Relaxed point defects in ZnTiO3 (R-3)

Each is one defect in a periodic cell, named by the atoms that it adds and removes. Nearby atoms may have rearranged, and its site needn't be the most stable one. Unless it was free, the lattice is the bulk crystal's, which may come from another functional.

One interstitial Si atom (O48SiTi16Zn16, charge +2, atomic moments summing to 1.8 μB), loosely relaxed in r2SCAN:
81
Lattice="-5.0711 -8.7833 0 -10.1421 0 0 -5.0711 -2.9278 -9.2494" pbc="T T T"
Ti -7.671 -4.419 -9.06
Ti -10.107 -8.855 -9.036
Ti -15.208 -8.778 -8.951
Ti -10.055 -5.856 -9.033
Ti -12.712 -4.437 -9.012
O -9.164 -10.18 -8.169
O -11.814 -8.899 -8.247
O -6.67 -5.8 -8.245
O -14.356 -4.581 -8.168
O -11.972 -2.883 -8.222
O -6.967 -2.843 -8.181
O -14.224 -10.15 -8.141
O -16.903 -8.977 -8.143
O -9.393 -7.324 -8.096
O -14.526 -7.235 -8.14
O -11.738 -5.76 -8.078
O -9.311 -4.449 -8.003
Zn -5.13 -2.96 -7.64
Zn -12.684 -7.361 -7.302
Zn -7.545 -7.324 -7.278
Zn -10.199 -2.861 -7.271
Zn -12.743 -10.265 -6.606
Zn -17.732 -10.2 -6.585
Zn -15.169 -5.903 -6.588
Zn -10.135 -5.815 -6.294
O -10.91 -10.233 -5.786
O -5.957 -4.307 -5.813
O -13.564 -3.003 -5.771
O -15.892 -10.331 -5.727
O -13.521 -8.598 -5.735
O -16.212 -7.41 -5.73
O -11.131 -7.384 -5.718
O -8.291 -5.936 -5.697
O -10.987 -4.199 -5.674
O -8.464 -8.656 -5.649
O -13.402 -5.905 -5.646
O -8.543 -2.995 -5.614
Ti -15.204 -8.781 -4.923
Ti -10.185 -8.718 -4.859
Ti -5.071 -2.905 -4.895
Ti -12.62 -4.375 -4.835
Ti -7.608 -4.433 -4.847
Ti -7.595 -7.356 -4.332
Ti -12.712 -7.291 -4.337
Ti -10.106 -2.91 -4.311
O -11.689 -8.679 -3.514
O -6.593 -8.696 -3.523
O -14.367 -7.491 -3.521
O -9.303 -7.505 -3.511
O -11.99 -5.753 -3.484
O -6.921 -5.788 -3.501
O -9.116 -4.306 -3.488
O -11.805 -3.092 -3.486
O -9.441 -1.361 -3.52
O -4.243 -4.142 -3.398
O -6.53 -3.038 -3.404
O -4.436 -1.608 -3.389
Zn -5.076 -5.893 -2.75
Zn -2.495 -1.437 -2.755
Zn -10.13 -5.857 -2.669
Zn -7.633 -1.442 -2.747
Si -5.079 -2.938 -2.339
Zn -15.194 -8.788 -1.951
Zn -10.151 -8.745 -1.895
Zn -12.63 -4.438 -1.89
Zn -7.646 -4.426 -1.864
O -5.704 -4.253 -1.261
O -3.6 -2.825 -1.265
O -5.888 -1.733 -1.247
O -13.339 -8.901 -1.125
O -8.316 -8.87 -1.135
O -10.986 -7.149 -1.101
O -5.908 -7.139 -1.123
O -13.662 -5.961 -1.111
O -8.613 -5.96 -1.096
O -10.825 -4.489 -1.103
O -8.461 -2.768 -1.108
O -11.133 -1.541 -1.125
Ti -12.639 -7.35 -0.294
Ti -7.614 -7.325 -0.287
Ti -10.181 -2.929 -0.303

One interstitial Si atom (O48SiTi16Zn16, charge +4), loosely relaxed in r2SCAN:
81
Lattice="-5.0711 -8.7833 0 -10.1421 0 0 -5.0711 -2.9278 -9.2494" pbc="T T T"
Ti -10.108 -8.851 -9.034
Ti -10.147 -5.858 -9.013
Ti -12.75 -4.392 -9.035
Ti -7.571 -4.34 -9.036
Ti -15.212 -8.789 -8.941
O -9.144 -10.155 -8.165
O -11.803 -8.906 -8.234
O -6.674 -5.773 -8.231
O -14.362 -4.576 -8.165
O -11.954 -2.897 -8.234
O -6.928 -2.848 -8.169
O -14.203 -10.152 -8.141
O -16.904 -8.977 -8.144
O -9.412 -7.292 -8.101
O -14.538 -7.229 -8.143
O -11.754 -5.777 -8.101
O -9.271 -4.506 -8.102
Zn -5.076 -2.932 -7.643
Zn -12.703 -7.37 -7.296
Zn -7.554 -7.321 -7.294
Zn -10.171 -2.885 -7.297
Zn -17.722 -10.201 -6.581
Zn -12.73 -10.249 -6.582
Zn -15.183 -5.904 -6.58
Zn -10.136 -5.853 -6.235
O -10.871 -10.277 -5.778
O -5.941 -4.281 -5.777
O -13.601 -3.01 -5.777
O -15.887 -10.342 -5.734
O -13.521 -8.593 -5.733
O -16.221 -7.419 -5.735
O -11.138 -7.414 -5.713
O -8.284 -5.938 -5.709
O -10.993 -4.211 -5.71
O -8.48 -8.663 -5.645
O -13.4 -5.891 -5.643
O -8.539 -3.015 -5.647
Ti -15.212 -8.784 -4.936
Ti -5.068 -2.927 -4.866
Ti -10.175 -8.716 -4.845
Ti -12.606 -4.395 -4.84
Ti -7.64 -4.447 -4.842
Ti -7.589 -7.363 -4.324
Ti -12.718 -7.314 -4.325
Ti -10.11 -2.901 -4.324
O -11.692 -8.687 -3.515
O -6.598 -8.703 -3.522
O -14.373 -7.501 -3.523
O -9.305 -7.515 -3.513
O -11.993 -5.753 -3.51
O -6.914 -5.79 -3.516
O -9.121 -4.306 -3.508
O -11.813 -3.095 -3.515
O -9.448 -1.371 -3.525
O -4.241 -4.132 -3.389
O -6.522 -3.042 -3.394
O -4.441 -1.617 -3.392
Zn -5.071 -5.894 -2.754
Zn -7.636 -1.446 -2.754
Zn -2.502 -1.448 -2.753
Zn -10.139 -5.859 -2.669
Si -5.07 -2.93 -2.315
Zn -15.212 -8.785 -1.96
Zn -10.141 -8.748 -1.873
Zn -12.645 -4.413 -1.872
Zn -7.639 -4.41 -1.873
O -5.699 -4.244 -1.239
O -3.618 -2.818 -1.236
O -5.897 -1.728 -1.24
O -13.361 -8.89 -1.116
O -8.297 -8.854 -1.112
O -10.98 -7.142 -1.104
O -5.906 -7.129 -1.117
O -13.661 -5.956 -1.114
O -8.613 -5.941 -1.107
O -10.833 -4.49 -1.104
O -8.47 -2.764 -1.111
O -11.161 -1.553 -1.119
Ti -12.635 -7.328 -0.303
Ti -7.621 -7.279 -0.304
Ti -10.173 -2.961 -0.303

One interstitial Si atom (O48SiTi16Zn16), loosely relaxed in r2SCAN:
81
Lattice="-5.0711 -8.7833 0 -10.1421 0 0 -5.0711 -2.9278 -9.2494" pbc="T T T"
Ti -7.598 -4.391 -9.226
Ti -15.197 -8.813 -8.924
Ti -10.126 -8.762 -8.921
Ti -12.702 -4.396 -8.921
O -11.848 -8.885 -8.157
O -14.447 -7.259 -8.159
O -11.73 -5.818 -8.151
O -14.226 -10.169 -8.066
O -9.135 -10.151 -8.128
O -16.894 -8.971 -8.132
O -9.436 -7.24 -8.07
O -6.622 -5.739 -8.077
O -14.366 -4.554 -8.069
O -9.248 -4.571 -8.075
O -6.938 -2.874 -8.07
O -11.998 -2.838 -8.131
Zn -7.595 -7.389 -7.348
Zn -10.205 -2.911 -7.345
Zn -5.021 -2.886 -7.343
Zn -12.677 -7.323 -7.183
Ti -7.603 -4.394 -6.726
Zn -17.746 -10.251 -6.566
Zn -12.713 -10.176 -6.468
Zn -15.125 -5.873 -6.483
Zn -10.196 -5.925 -6.48
O -8.294 -5.978 -5.858
O -5.892 -4.201 -5.863
O -8.641 -3.015 -5.864
O -10.841 -10.292 -5.776
O -16.166 -7.427 -5.775
O -11.024 -4.249 -5.776
O -15.934 -10.309 -5.698
O -8.458 -8.652 -5.699
O -13.535 -8.589 -5.658
O -11.154 -7.431 -5.661
O -13.344 -5.946 -5.66
O -13.637 -3.007 -5.7
Ti -15.242 -8.763 -4.863
Ti -10.146 -8.819 -4.867
Ti -12.645 -4.38 -4.868
Ti -7.643 -7.288 -4.459
Ti -5.079 -2.988 -4.451
Ti -10.096 -2.913 -4.449
Ti -12.675 -7.325 -4.269
O -6.809 -5.761 -3.653
O -9.188 -4.399 -3.653
O -6.821 -3.018 -3.652
O -6.632 -8.655 -3.551
O -9.271 -7.449 -3.557
O -11.786 -3.105 -3.557
O -9.413 -1.428 -3.555
O -4.406 -1.426 -3.559
O -11.687 -8.71 -3.474
O -14.373 -7.484 -3.475
O -11.971 -5.773 -3.477
O -4.132 -4.314 -3.55
Si -7.606 -4.393 -3.168
Zn -2.539 -1.464 -2.837
Zn -10.136 -5.877 -2.611
Zn -5.062 -5.849 -2.601
Zn -7.621 -1.459 -2.603
Zn -10.166 -8.802 -1.94
Zn -15.22 -8.743 -1.936
Zn -12.641 -4.407 -1.939
O -8.326 -8.846 -1.17
O -3.381 -2.79 -1.17
O -11.099 -1.535 -1.171
O -13.397 -8.839 -1.076
O -11 -7.181 -1.081
O -5.932 -7.143 -1.055
O -13.635 -5.932 -1.076
O -10.822 -4.465 -1.063
O -6.054 -1.559 -1.058
O -8.667 -6.075 -1.008
O -5.624 -4.465 -0.999
O -8.524 -2.633 -1.002
Zn -7.609 -4.395 -0.93
Ti -12.678 -7.319 -0.275
Ti -7.6 -7.396 -0.19
Ti -10.214 -2.897 -0.199
Ti -5.005 -2.88 -0.198

One interstitial Si atom (O48SiTi16Zn16, charge +1, atomic moments summing to 2.7 μB), loosely relaxed in r2SCAN:
81
Lattice="-5.0711 -8.7833 0 -10.1421 0 0 -5.0711 -2.9278 -9.2494" pbc="T T T"
Ti -10.139 -8.741 -9.061
Ti -7.704 -4.43 -9.051
Ti -15.2 -8.79 -8.959
Ti -10.069 -5.941 -9.017
Ti -12.697 -4.441 -9.038
O -6.652 -5.8 -8.265
O -9.13 -10.161 -8.17
O -11.839 -8.894 -8.244
O -14.348 -4.575 -8.202
O -11.964 -2.892 -8.244
O -6.973 -2.842 -8.152
O -14.237 -10.161 -8.136
O -16.886 -8.971 -8.146
O -14.521 -7.238 -8.146
O -11.757 -5.768 -8.089
O -9.308 -7.309 -7.996
O -9.314 -4.49 -7.953
Zn -5.105 -2.932 -7.708
Zn -12.683 -7.361 -7.3
Zn -7.493 -7.31 -7.256
Zn -10.212 -2.874 -7.294
Zn -12.743 -10.273 -6.62
Zn -17.774 -10.201 -6.61
Zn -15.147 -5.915 -6.619
Zn -10.057 -5.795 -6.297
O -5.905 -4.346 -5.87
O -10.885 -10.228 -5.794
O -13.603 -3.031 -5.801
O -15.914 -10.337 -5.736
O -13.516 -8.606 -5.733
O -16.188 -7.416 -5.727
O -11.102 -7.364 -5.7
O -13.381 -5.907 -5.654
O -8.239 -5.947 -5.654
O -11.001 -4.205 -5.675
O -8.457 -8.68 -5.599
O -8.538 -2.983 -5.589
Ti -15.215 -8.802 -4.928
Ti -12.649 -4.347 -4.853
Ti -5.154 -2.923 -4.888
Ti -10.172 -8.704 -4.85
Ti -7.534 -4.365 -4.796
Ti -12.711 -7.292 -4.342
Ti -7.602 -7.312 -4.329
Ti -10.101 -2.942 -4.316
O -11.69 -8.684 -3.523
O -6.591 -8.682 -3.532
O -14.359 -7.496 -3.529
O -9.302 -7.508 -3.491
O -6.892 -5.773 -3.473
O -12.012 -5.749 -3.499
O -9.151 -4.319 -3.479
O -11.83 -3.092 -3.503
O -9.458 -1.371 -3.522
O -4.264 -4.133 -3.406
O -6.537 -3.026 -3.391
O -4.428 -1.615 -3.386
Zn -2.495 -1.418 -2.76
Zn -10.155 -5.866 -2.655
Zn -5.056 -5.907 -2.728
Zn -7.653 -1.425 -2.732
Si -5.07 -2.92 -2.328
Zn -15.209 -8.794 -1.955
Zn -10.166 -8.737 -1.872
Zn -12.62 -4.425 -1.896
Zn -7.67 -4.448 -1.847
O -5.722 -4.253 -1.274
O -3.613 -2.847 -1.255
O -5.886 -1.723 -1.249
O -13.345 -8.892 -1.143
O -8.338 -8.884 -1.118
O -5.919 -7.175 -1.125
O -11.011 -7.141 -1.103
O -8.62 -5.981 -1.099
O -13.666 -5.938 -1.133
O -10.821 -4.487 -1.113
O -8.457 -2.769 -1.132
O -11.148 -1.549 -1.144
Ti -12.686 -7.331 -0.277
Ti -7.582 -7.343 -0.282
Ti -10.194 -2.918 -0.312

One interstitial Si atom (O48SiTi16Zn16, charge +3, atomic moments summing to 0.9 μB), loosely relaxed in r2SCAN:
81
Lattice="-5.0711 -8.7833 0 -10.1421 0 0 -5.0711 -2.9278 -9.2494" pbc="T T T"
Ti -7.668 -4.419 -9.055
Ti -10.108 -8.853 -9.034
Ti -10.058 -5.855 -9.027
Ti -12.714 -4.436 -9.008
Ti -15.207 -8.777 -8.948
O -9.159 -10.174 -8.169
O -11.811 -8.908 -8.237
O -6.663 -5.792 -8.233
O -14.355 -4.586 -8.159
O -11.976 -2.881 -8.222
O -6.972 -2.844 -8.174
O -14.223 -10.146 -8.142
O -16.903 -8.978 -8.148
O -9.395 -7.325 -8.095
O -14.525 -7.233 -8.138
O -11.74 -5.76 -8.071
O -9.313 -4.452 -7.999
Zn -5.126 -2.955 -7.707
Zn -12.684 -7.364 -7.31
Zn -7.543 -7.324 -7.293
Zn -10.201 -2.855 -7.287
Zn -12.736 -10.262 -6.611
Zn -17.731 -10.2 -6.6
Zn -15.17 -5.9 -6.593
Zn -10.139 -5.81 -6.308
O -10.872 -10.26 -5.783
O -5.94 -4.273 -5.786
O -13.592 -3.003 -5.768
O -15.894 -10.334 -5.726
O -13.517 -8.594 -5.734
O -16.214 -7.41 -5.735
O -11.126 -7.385 -5.713
O -8.292 -5.933 -5.698
O -10.998 -4.196 -5.672
O -8.474 -8.663 -5.646
O -13.402 -5.883 -5.627
O -8.53 -2.997 -5.606
Ti -15.208 -8.782 -4.934
Ti -10.178 -8.7 -4.858
Ti -5.068 -2.911 -4.881
Ti -12.615 -4.38 -4.821
Ti -7.633 -4.443 -4.837
Ti -7.59 -7.358 -4.33
Ti -12.716 -7.305 -4.332
Ti -10.105 -2.906 -4.312
O -11.687 -8.686 -3.526
O -6.595 -8.695 -3.528
O -14.367 -7.496 -3.524
O -9.303 -7.512 -3.515
O -11.992 -5.754 -3.5
O -6.913 -5.787 -3.516
O -9.116 -4.303 -3.491
O -11.814 -3.091 -3.497
O -9.447 -1.363 -3.524
O -4.244 -4.132 -3.403
O -6.518 -3.038 -3.41
O -4.44 -1.623 -3.399
Zn -10.133 -5.861 -2.659
Zn -5.074 -5.895 -2.743
Zn -7.636 -1.446 -2.74
Zn -2.496 -1.435 -2.747
Si -5.079 -2.939 -2.32
Zn -15.196 -8.789 -1.947
Zn -10.149 -8.751 -1.881
Zn -12.633 -4.433 -1.876
Zn -7.643 -4.425 -1.845
O -5.705 -4.259 -1.26
O -3.6 -2.824 -1.261
O -5.891 -1.733 -1.248
O -13.34 -8.904 -1.125
O -8.314 -8.871 -1.135
O -10.986 -7.148 -1.108
O -5.909 -7.139 -1.123
O -13.663 -5.962 -1.117
O -8.613 -5.961 -1.101
O -10.826 -4.489 -1.107
O -8.461 -2.765 -1.108
O -11.136 -1.542 -1.121
Ti -12.638 -7.349 -0.303
Ti -7.616 -7.325 -0.292
Ti -10.181 -2.933 -0.304
